Relaxed structures from a DFT study of these cases:
- an O vacancy with added NH near the interface of amorphous SiO2 on amorphous InGaZnO4 (model 2)
- an O vacancy near the interface of amorphous SiO2 on amorphous InGaZnO4 (model 2)

They can include metastable forms and reference structures, such as a clean host or a free molecule. Learned potentials proposed many of the starting structures, and made any amorphous part.

A periodic cell (Ga20HIn20NO149Si35Zn20, charge +2), relaxed in HSE06:
246
Lattice="11 0 0 0 11 0 0 0 26.7144" pbc="T T T"
In 8.334 5.691 0.041
O 6.97 1.45 0.13
In 0.07 8.977 0.098
O 3.512 9.037 0.11
Zn 8.975 1.295 0.193
Zn 10.736 3.594 0.619
O 7.197 3.918 0.551
O 6.749 6.904 0.816
O 6.769 9.434 0.841
Zn 5.911 0.137 0.913
Ga 2.621 10.516 1.094
O 9.808 10.726 1.123
Zn 2.675 7.555 1.214
O 9.763 7.885 1.331
Zn 2.442 2.658 1.638
O 9.519 2.452 1.743
O 3.927 6.211 1.692
O 1.47 9.218 1.807
O 4.311 10.953 1.817
O 0.994 4.073 2.053
O 9.026 5.348 2.076
O 1.83 0.916 2.162
Zn 10.889 1.06 2.279
In 8.225 8.873 2.277
Zn 10.672 6.563 2.379
O 9.261 10.63 2.499
In 7.878 3.393 2.589
In 5.685 6.497 2.595
O 1.475 6.879 2.917
O 3.53 3.415 2.954
In 2.806 5.3 3.233
O 6.54 2.025 3.395
Ga 4.652 10.227 3.497
O 7.37 7.518 3.564
Ga 1.639 8.626 3.634
O 6.738 4.987 3.669
O 3.549 8.775 3.727
O 6.511 10.2 3.776
In 0.106 3.684 3.878
Ga 8.483 5.87 3.87
Zn 4.746 2.461 4.012
O 0.213 1.675 4.166
Zn 2.006 0.859 4.304
O 9.139 3.994 4.366
O 4.439 6.254 4.422
O 10.058 6.645 4.413
O 3.974 0.605 4.531
Ga 7.055 0.781 4.64
O 0.909 10.058 4.617
Zn 10.233 0.187 5.121
O 1.565 4.676 5.093
Zn 6.893 8.621 5.233
O 8.652 1.232 5.436
Ga 5.714 5.124 5.372
Ga 3.715 7.728 5.457
O 1.778 7.813 5.506
O 4.549 3.654 5.612
O 5.049 9.018 5.961
O 8.403 9.525 6.042
In 0.236 6.38 6.149
O 2.35 1.812 6.228
Ga 2.764 3.637 6.171
O 6.611 6.67 6.186
O 6.198 0.946 6.324
In 9.03 3.189 6.37
O 7.063 4.166 6.393
Ga 1.097 9.487 6.48
In 4.297 0.054 6.574
O 0.015 10.997 6.924
O 9.554 5.259 7.031
O 3.924 6.684 7.016
Zn 7.968 0.331 7.308
O 10.898 3.011 7.304
Ga 7.758 5.742 7.339
O 2.701 9.864 7.276
Ga 0.918 1.498 7.433
Zn 6.2 2.696 7.365
O 10.892 8.316 7.43
Zn 5.518 7.689 7.544
Ga 9.065 8.79 7.578
O 2.814 4.126 7.917
O 8.107 2.21 8.079
O 1.042 6.078 8.157
O 8.262 7.328 8.321
Ga 2.95 5.975 8.388
O 4.407 0.612 8.601
Zn 10.942 4.494 8.603
O 8.4 10.07 8.759
Zn 3.344 2.544 8.931
O 5.416 3.05 9.049
O 5.425 8.76 9.047
O 1.67 1.489 9.092
O 7.204 5.207 9.066
In 3.533 9.691 9.207
Ga 0.655 7.806 9.256
O 2.562 7.711 9.528
Ga 8.614 2.652 9.811
O 4.216 5.79 9.781
Ga 8.718 6.158 9.842
Ga 5.666 4.646 9.946
O 0.51 9.565 10.03
O 9.982 1.47 10.125
O 9.506 4.344 10.09
Zn 9.809 10.528 10.053
O 10.336 7.041 10.254
In 6.955 8.904 10.403
In 5.258 1.321 10.463
Ga 0.688 1.982 10.551
O 3.716 2.648 10.886
O 1.049 3.783 10.883
O 7.365 2.121 11.09
O 3.475 10.567 11.069
Ga 3.734 7.051 11.151
O 7.863 7.094 11.187
O 6.079 10.628 11.323
O 8.684 9.707 11.525
Ga 2.73 3.882 11.723
O 5.943 4.738 11.757
In 1.551 10.114 11.754
Zn 10.597 4.651 11.935
O 5.322 7.876 11.865
O 0.923 1.101 12.123
O 3.055 5.65 12.249
In 9.637 7.952 12.285
O 2.716 8.243 12.25
In 7.599 0.366 12.488
Zn 6.918 3.358 12.68
In 6.693 6.387 12.814
In 4.353 9.626 12.796
N 10.759 6.285 12.934
Zn 1.514 7.013 13.137
O 0.291 9.133 13.265
O 6.189 1.806 13.502
O 2.574 3.421 13.484
O 10.296 3.381 13.636
O 8.05 4.677 13.594
O 2.451 10.464 13.803
O 8.96 0.649 13.887
In 0.94 2.089 13.933
H 10.49 6.097 13.897
O 8.118 7.58 13.855
O 5.604 10.455 14.173
In 3.476 5.06 14.316
O 5.277 6.222 14.424
Si 1.13 9.854 14.482
Si 9.14 4.007 14.616
Si 5.611 0.958 14.773
O 0.168 0.063 15.025
O 2.189 6.49 15.084
O 4.162 1.514 15.241
Si 9.527 10.937 15.186
Si 8.15 8.082 15.394
O 9.008 9.434 15.373
O 8.289 2.964 15.502
O 4.026 8.232 15.615
O 9.858 4.974 15.734
Si 5.294 7.23 15.732
O 1.42 8.882 15.727
O 1.654 2.434 15.763
O 6.593 8.143 15.85
O 6.588 1.083 16.067
Si 2.522 7.76 16.052
Si 3.177 2.382 16.164
O 3.889 3.955 16.177
O 9.173 0.724 16.541
Si 7.963 1.784 16.549
O 8.847 7.164 16.5
O 5.078 6.201 16.96
Si 9.402 5.779 17.08
Si 4.651 4.726 17.448
O 2.548 7.519 17.63
O 3.192 1.921 17.697
O 5.918 3.881 17.885
O 8.263 4.982 17.89
O 7.925 2.349 18.057
O 10.553 6.134 18.157
O 0.773 0.758 18.434
Si 7.398 3.791 18.533
O 3.631 4.822 18.665
Si 2.043 1.744 18.811
Si 2.57 7.908 19.198
O 1.418 3.156 19.284
O 9.887 9.757 19.272
O 2.986 9.44 19.469
Si 10.874 0.031 19.58
Si 10.857 6.524 19.707
O 1.121 7.516 19.763
O 2.908 1.058 19.999
O 3.634 7.034 20.019
O 7.386 3.886 20.139
Si 3.792 5.447 20.157
O 9.936 1.11 20.368
O 9.693 7.401 20.438
O 0.136 5.131 20.504
Si 2.564 10.581 20.542
Si 9.306 8.965 20.604
Si 1.271 3.981 20.664
O 5.255 5.245 20.729
O 0.968 10.495 20.661
O 2.661 4.727 21.047
O 7.715 9.022 20.969
Si 6.503 4.477 21.357
Si 9.407 0.56 21.8
O 0.987 2.878 21.816
O 7.789 0.511 21.923
O 9.823 9.948 21.853
O 3.199 10.445 21.998
O 5.907 3.269 22.247
O 7.334 5.527 22.235
Si 7.261 9.984 22.217
O 5.67 9.867 22.306
O 10.046 1.486 22.958
Si 4.429 10.608 22.997
Si 0.452 2.255 23.185
O 4.885 1.111 23.351
O 9.567 4.927 23.41
O 8.903 7.369 23.439
Si 8.247 5.875 23.51
Si 5.315 2.635 23.576
O 7.828 9.676 23.723
O 1.376 1.217 24.049
O 3.958 3.368 24.145
O 0.436 3.454 24.265
O 0.886 5.999 24.27
Si 8.868 8.652 24.419
O 3.97 9.937 24.391
Si 10.739 4.874 24.483
O 6.446 2.817 24.744
O 3.138 7.392 24.736
O 7.499 5.623 24.897
O 10.242 9.251 24.973
Si 2.025 6.385 25.343
Si 3.981 8.645 25.331
O 5.528 8.175 25.451
Si 1.212 1.285 25.662
Si 3.458 3.551 25.657
O 8.135 8.112 25.799
O 2.76 4.99 25.858
O 10.196 4.922 26.039
O 2.373 2.408 26.238
O 10.805 1.828 26.264
Si 6.33 2.904 26.349
O 1.537 10.841 26.31
Si 6.701 8.176 26.51
O 4.733 3.19 26.644
O 1.301 7.142 26.581
